Relaxed structures from a DFT study of these cases:
- a 2-atom Au cluster on Ru(0001)
- a single Au adatom on Ru(0001)
- a 3-atom Au cluster on Ru(0001)
- a 4-atom Au cluster on Ru(0001)
- a 5-atom Au cluster on Ru(0001)
- a 6-atom Au cluster on Ru(0001)

They can include metastable forms and reference structures, such as a clean host or a free molecule. Learned potentials proposed many of the starting structures, and made any amorphous part.

A slab (Au6Ru64), relaxed in r2SCAN+rVV10 with the first 32 atoms held:
70
Lattice="10.7864 0 0 5.3932 9.3413 0 0 0 24.9" pbc="T T F"
Ru 0 0 2
Ru 2.697 0 2
Ru 5.393 0 2
Ru 8.09 0 2
Ru 1.348 2.335 2
Ru 4.045 2.335 2
Ru 6.742 2.335 2
Ru 9.438 2.335 2
Ru 2.697 4.671 2
Ru 5.393 4.671 2
Ru 8.09 4.671 2
Ru 10.786 4.671 2
Ru 4.045 7.006 2
Ru 6.742 7.006 2
Ru 9.438 7.006 2
Ru 12.135 7.006 2
Ru 2.697 1.557 4.127
Ru 5.393 1.557 4.127
Ru 8.09 1.557 4.127
Ru 10.786 1.557 4.127
Ru 4.045 3.892 4.127
Ru 6.742 3.892 4.127
Ru 9.438 3.892 4.127
Ru 12.135 3.892 4.127
Ru 5.393 6.228 4.127
Ru 8.09 6.228 4.127
Ru 10.786 6.228 4.127
Ru 13.483 6.228 4.127
Ru 6.742 8.563 4.127
Ru 9.438 8.563 4.127
Ru 12.135 8.563 4.127
Ru 14.831 8.563 4.127
Ru 1.358 2.346 6.242
Ru 9.437 2.335 6.233
Ru 2.715 4.682 6.242
Ru 8.089 4.687 6.245
Ru 10.8 4.674 6.242
Ru 5.407 9.333 6.245
Ru 10.776 9.336 6.241
Ru 4.038 2.338 6.255
Ru 6.733 2.338 6.251
Ru 5.396 4.671 6.259
Ru 4.046 7.009 6.259
Ru 6.747 7.01 6.257
Ru 9.436 7.011 6.26
Ru 12.134 6.999 6.255
Ru 8.093 9.338 6.26
Ru 13.481 9.333 6.252
Ru 5.348 1.546 8.303
Ru 8.07 1.546 8.281
Ru 2.698 1.56 8.317
Ru 10.81 1.577 8.27
Ru 4.046 3.894 8.307
Ru 6.731 3.916 8.318
Ru 9.467 3.903 8.27
Ru 12.157 3.906 8.294
Ru 5.387 6.224 8.309
Ru 8.088 6.232 8.34
Ru 10.79 6.227 8.317
Ru 13.485 6.228 8.308
Ru 12.102 8.529 8.303
Ru 14.847 8.542 8.318
Ru 6.744 8.559 8.34
Ru 9.445 8.567 8.31
Au 6.574 2.303 10.535
Au 10.921 3.192 10.525
Au 13.372 9.211 10.535
Au 10.778 0.253 10.56
Au 8.304 4.536 10.56
Au 8.94 2.047 11.904

A slab (Au6Ru64), relaxed in r2SCAN+rVV10 with the first 32 atoms held:
70
Lattice="10.7864 0 0 5.3932 9.3413 0 0 0 24.9" pbc="T T F"
Ru 0 0 2
Ru 2.697 0 2
Ru 5.393 0 2
Ru 8.09 0 2
Ru 1.348 2.335 2
Ru 4.045 2.335 2
Ru 6.742 2.335 2
Ru 9.438 2.335 2
Ru 2.697 4.671 2
Ru 5.393 4.671 2
Ru 8.09 4.671 2
Ru 10.786 4.671 2
Ru 4.045 7.006 2
Ru 6.742 7.006 2
Ru 9.438 7.006 2
Ru 12.135 7.006 2
Ru 2.697 1.557 4.127
Ru 5.393 1.557 4.127
Ru 8.09 1.557 4.127
Ru 10.786 1.557 4.127
Ru 4.045 3.892 4.127
Ru 6.742 3.892 4.127
Ru 9.438 3.892 4.127
Ru 12.135 3.892 4.127
Ru 5.393 6.228 4.127
Ru 8.09 6.228 4.127
Ru 10.786 6.228 4.127
Ru 13.483 6.228 4.127
Ru 6.742 8.563 4.127
Ru 9.438 8.563 4.127
Ru 12.135 8.563 4.127
Ru 14.831 8.563 4.127
Ru 6.735 2.332 6.242
Ru 9.445 2.332 6.243
Ru 8.09 4.695 6.228
Ru 13.483 4.674 6.248
Ru 4.04 6.991 6.245
Ru 12.139 6.991 6.245
Ru 13.483 9.334 6.246
Ru 2.697 0 6.261
Ru 1.355 2.339 6.258
Ru 4.038 2.339 6.258
Ru 5.385 4.666 6.252
Ru 10.794 4.666 6.252
Ru 6.738 7.018 6.251
Ru 9.441 7.018 6.251
Ru 5.393 9.337 6.255
Ru 10.787 9.337 6.254
Ru 5.372 1.55 8.323
Ru 8.09 1.531 8.284
Ru 10.807 1.549 8.323
Ru 2.696 1.556 8.318
Ru 4.048 3.888 8.333
Ru 6.742 3.918 8.268
Ru 9.437 3.918 8.268
Ru 12.132 3.888 8.333
Ru 5.387 6.226 8.309
Ru 10.793 6.227 8.309
Ru 13.483 6.228 8.299
Ru 8.09 6.282 8.3
Ru 12.123 8.542 8.304
Ru 14.843 8.542 8.304
Ru 6.733 8.563 8.319
Ru 9.447 8.563 8.319
Au 8.088 4.808 10.498
Au 6.682 0.62 10.558
Au 9.495 0.621 10.558
Au 5.602 3.237 10.57
Au 10.576 3.237 10.57
Au 8.088 2.549 11.916

A slab (Au6Ru64), relaxed in RPBE with the first 32 atoms held:
70
Lattice="10.9376 0 0 5.4688 9.4723 0 0 0 25.2491" pbc="T T F"
Ru 0 0 2.028
Ru 2.735 0 2.028
Ru 5.469 0 2.028
Ru 8.203 0 2.028
Ru 1.367 2.368 2.028
Ru 4.102 2.368 2.028
Ru 6.837 2.368 2.028
Ru 9.57 2.368 2.028
Ru 2.735 4.737 2.028
Ru 5.469 4.737 2.028
Ru 8.203 4.737 2.028
Ru 10.937 4.737 2.028
Ru 4.102 7.104 2.028
Ru 6.836 7.104 2.028
Ru 9.57 7.104 2.028
Ru 12.305 7.104 2.028
Ru 2.735 1.579 4.185
Ru 5.469 1.579 4.185
Ru 8.203 1.579 4.185
Ru 10.937 1.579 4.185
Ru 4.102 3.947 4.185
Ru 6.836 3.947 4.185
Ru 9.57 3.947 4.185
Ru 12.305 3.947 4.185
Ru 5.469 6.315 4.185
Ru 8.203 6.315 4.185
Ru 10.937 6.315 4.185
Ru 13.672 6.315 4.185
Ru 6.837 8.683 4.185
Ru 9.57 8.683 4.185
Ru 12.305 8.683 4.185
Ru 15.039 8.683 4.185
Ru 0.003 0 6.337
Ru 2.736 0.009 6.323
Ru 5.463 0.002 6.334
Ru 8.207 0.005 6.344
Ru 1.367 2.359 6.333
Ru 4.093 2.368 6.325
Ru 6.839 2.37 6.338
Ru 9.576 2.374 6.341
Ru 2.735 4.729 6.335
Ru 5.471 4.729 6.339
Ru 8.204 4.734 6.347
Ru 10.936 4.728 6.338
Ru 4.106 7.107 6.337
Ru 6.843 7.107 6.335
Ru 9.564 7.107 6.336
Ru 12.302 7.104 6.344
Ru 2.735 1.577 8.396
Ru 5.464 1.602 8.409
Ru 8.205 1.604 8.421
Ru 10.941 1.581 8.411
Ru 4.117 3.931 8.415
Ru 6.831 3.934 8.435
Ru 9.579 3.945 8.425
Ru 12.29 3.93 8.413
Ru 5.501 6.293 8.422
Ru 8.204 6.323 8.426
Ru 10.903 6.294 8.425
Ru 13.677 6.298 8.417
Ru 6.855 8.693 8.409
Ru 9.549 8.679 8.409
Ru 12.308 8.699 8.424
Ru 15.05 8.701 8.429
Au 6.812 0.959 10.716
Au 4.157 5.413 10.741
Au 12.222 5.38 10.737
Au 5.609 7.944 10.708
Au 10.799 7.907 10.736
Au 13.705 7.97 10.884

A slab (Au6Ru64), relaxed in PBEsol with the first 32 atoms held:
70
Lattice="10.7644 0 0 5.3822 9.3222 0 0 0 24.8492" pbc="T T F"
Ru 0 0 1.996
Ru 2.692 0 1.996
Ru 5.382 0 1.996
Ru 8.073 0 1.996
Ru 1.345 2.33 1.996
Ru 4.037 2.33 1.996
Ru 6.728 2.33 1.996
Ru 9.419 2.33 1.996
Ru 2.692 4.662 1.996
Ru 5.382 4.662 1.996
Ru 8.073 4.662 1.996
Ru 10.764 4.662 1.996
Ru 4.037 6.992 1.996
Ru 6.728 6.992 1.996
Ru 9.419 6.992 1.996
Ru 12.11 6.992 1.996
Ru 2.692 1.554 4.119
Ru 5.382 1.554 4.119
Ru 8.073 1.554 4.119
Ru 10.764 1.554 4.119
Ru 4.037 3.884 4.119
Ru 6.728 3.884 4.119
Ru 9.419 3.884 4.119
Ru 12.11 3.884 4.119
Ru 5.382 6.215 4.119
Ru 8.073 6.215 4.119
Ru 10.764 6.215 4.119
Ru 13.456 6.215 4.119
Ru 6.728 8.546 4.119
Ru 9.419 8.546 4.119
Ru 12.11 8.546 4.119
Ru 14.801 8.546 4.119
Ru 0.003 0.001 6.237
Ru 2.693 0.009 6.225
Ru 5.376 0.002 6.234
Ru 8.078 0.007 6.24
Ru 1.346 2.321 6.235
Ru 4.027 2.33 6.227
Ru 6.73 2.334 6.24
Ru 9.425 2.337 6.243
Ru 2.692 4.654 6.235
Ru 5.385 4.652 6.24
Ru 10.762 4.652 6.239
Ru 4.042 6.995 6.234
Ru 6.736 6.994 6.236
Ru 9.412 6.995 6.237
Ru 12.106 6.99 6.239
Ru 8.074 4.66 6.251
Ru 2.691 1.552 8.273
Ru 5.375 1.576 8.286
Ru 8.077 1.579 8.295
Ru 10.768 1.555 8.288
Ru 4.05 3.868 8.291
Ru 6.723 3.872 8.314
Ru 9.428 3.882 8.302
Ru 12.096 3.867 8.29
Ru 5.415 6.192 8.291
Ru 8.074 6.224 8.305
Ru 10.73 6.193 8.293
Ru 13.46 6.202 8.281
Ru 9.399 8.543 8.286
Ru 6.747 8.556 8.287
Ru 12.115 8.558 8.285
Ru 14.809 8.566 8.298
Au 6.711 0.887 10.512
Au 12.056 5.338 10.535
Au 4.069 5.356 10.54
Au 5.474 7.799 10.504
Au 10.669 7.775 10.534
Au 13.484 7.832 10.682

A slab (Au6Ru64), relaxed in RPBE with the first 32 atoms held:
70
Lattice="10.9376 0 0 5.4688 9.4723 0 0 0 25.2491" pbc="T T F"
Ru 0 0 2.028
Ru 2.735 0 2.028
Ru 5.469 0 2.028
Ru 8.203 0 2.028
Ru 1.367 2.368 2.028
Ru 4.102 2.368 2.028
Ru 6.837 2.368 2.028
Ru 9.57 2.368 2.028
Ru 2.735 4.737 2.028
Ru 5.469 4.737 2.028
Ru 8.203 4.737 2.028
Ru 10.937 4.737 2.028
Ru 4.102 7.104 2.028
Ru 6.836 7.104 2.028
Ru 9.57 7.104 2.028
Ru 12.305 7.104 2.028
Ru 2.735 1.579 4.185
Ru 5.469 1.579 4.185
Ru 8.203 1.579 4.185
Ru 10.937 1.579 4.185
Ru 4.102 3.947 4.185
Ru 6.836 3.947 4.185
Ru 9.57 3.947 4.185
Ru 12.305 3.947 4.185
Ru 5.469 6.315 4.185
Ru 8.203 6.315 4.185
Ru 10.937 6.315 4.185
Ru 13.672 6.315 4.185
Ru 6.837 8.683 4.185
Ru 9.57 8.683 4.185
Ru 12.305 8.683 4.185
Ru 15.039 8.683 4.185
Ru 1.374 2.377 6.33
Ru 4.093 2.369 6.34
Ru 6.826 2.369 6.339
Ru 9.566 2.366 6.323
Ru 2.75 4.745 6.327
Ru 5.47 4.735 6.345
Ru 8.201 4.75 6.333
Ru 10.948 4.738 6.33
Ru 6.84 7.106 6.342
Ru 9.566 7.108 6.344
Ru 12.301 7.096 6.34
Ru 15.038 7.106 6.345
Ru 5.48 9.464 6.333
Ru 8.204 9.467 6.344
Ru 10.925 9.465 6.328
Ru 13.668 9.463 6.34
Ru 2.736 1.581 8.425
Ru 5.422 1.568 8.417
Ru 8.18 1.565 8.401
Ru 10.961 1.596 8.39
Ru 4.099 3.948 8.416
Ru 6.823 3.97 8.434
Ru 9.597 3.958 8.39
Ru 12.324 3.958 8.408
Ru 5.46 6.31 8.417
Ru 8.199 6.319 8.449
Ru 10.94 6.315 8.425
Ru 13.672 6.312 8.416
Ru 12.271 8.648 8.417
Ru 6.837 8.677 8.449
Ru 9.576 8.686 8.419
Ru 15.053 8.661 8.433
Au 10.943 0.24 10.733
Au 6.654 2.337 10.71
Au 11.074 3.237 10.699
Au 8.413 4.62 10.733
Au 13.555 9.329 10.71
Au 9.061 2.073 12.166

A slab (Au6Ru64), relaxed in PBEsol with the first 32 atoms held:
70
Lattice="10.7644 0 0 5.3822 9.3222 0 0 0 24.8492" pbc="T T F"
Ru 0 0 1.996
Ru 2.692 0 1.996
Ru 5.382 0 1.996
Ru 8.073 0 1.996
Ru 1.345 2.33 1.996
Ru 4.037 2.33 1.996
Ru 6.728 2.33 1.996
Ru 9.419 2.33 1.996
Ru 2.692 4.662 1.996
Ru 5.382 4.662 1.996
Ru 8.073 4.662 1.996
Ru 10.764 4.662 1.996
Ru 4.037 6.992 1.996
Ru 6.728 6.992 1.996
Ru 9.419 6.992 1.996
Ru 12.11 6.992 1.996
Ru 2.692 1.554 4.119
Ru 5.382 1.554 4.119
Ru 8.073 1.554 4.119
Ru 10.764 1.554 4.119
Ru 4.037 3.884 4.119
Ru 6.728 3.884 4.119
Ru 9.419 3.884 4.119
Ru 12.11 3.884 4.119
Ru 5.382 6.215 4.119
Ru 8.073 6.215 4.119
Ru 10.764 6.215 4.119
Ru 13.456 6.215 4.119
Ru 6.728 8.546 4.119
Ru 9.419 8.546 4.119
Ru 12.11 8.546 4.119
Ru 14.801 8.546 4.119
Ru 1.353 2.338 6.229
Ru 4.027 2.332 6.242
Ru 6.717 2.331 6.239
Ru 9.414 2.328 6.22
Ru 2.707 4.67 6.229
Ru 5.382 4.661 6.246
Ru 8.07 4.675 6.233
Ru 10.775 4.664 6.229
Ru 4.036 6.992 6.246
Ru 6.731 6.994 6.246
Ru 9.414 6.994 6.246
Ru 12.106 6.983 6.242
Ru 5.392 9.312 6.233
Ru 8.073 9.317 6.246
Ru 10.751 9.315 6.229
Ru 13.451 9.313 6.239
Ru 5.334 1.54 8.291
Ru 8.054 1.543 8.27
Ru 2.691 1.556 8.302
Ru 10.786 1.573 8.254
Ru 4.034 3.886 8.292
Ru 6.713 3.907 8.305
Ru 9.446 3.893 8.254
Ru 12.131 3.897 8.28
Ru 5.373 6.21 8.294
Ru 8.069 6.218 8.327
Ru 10.766 6.213 8.303
Ru 13.455 6.212 8.292
Ru 6.728 8.541 8.327
Ru 9.421 8.547 8.294
Ru 12.074 8.51 8.291
Ru 14.814 8.521 8.305
Au 10.734 0.265 10.532
Au 6.569 2.294 10.506
Au 10.884 3.177 10.494
Au 8.287 4.502 10.532
Au 13.344 9.203 10.506
Au 8.917 2.04 11.877
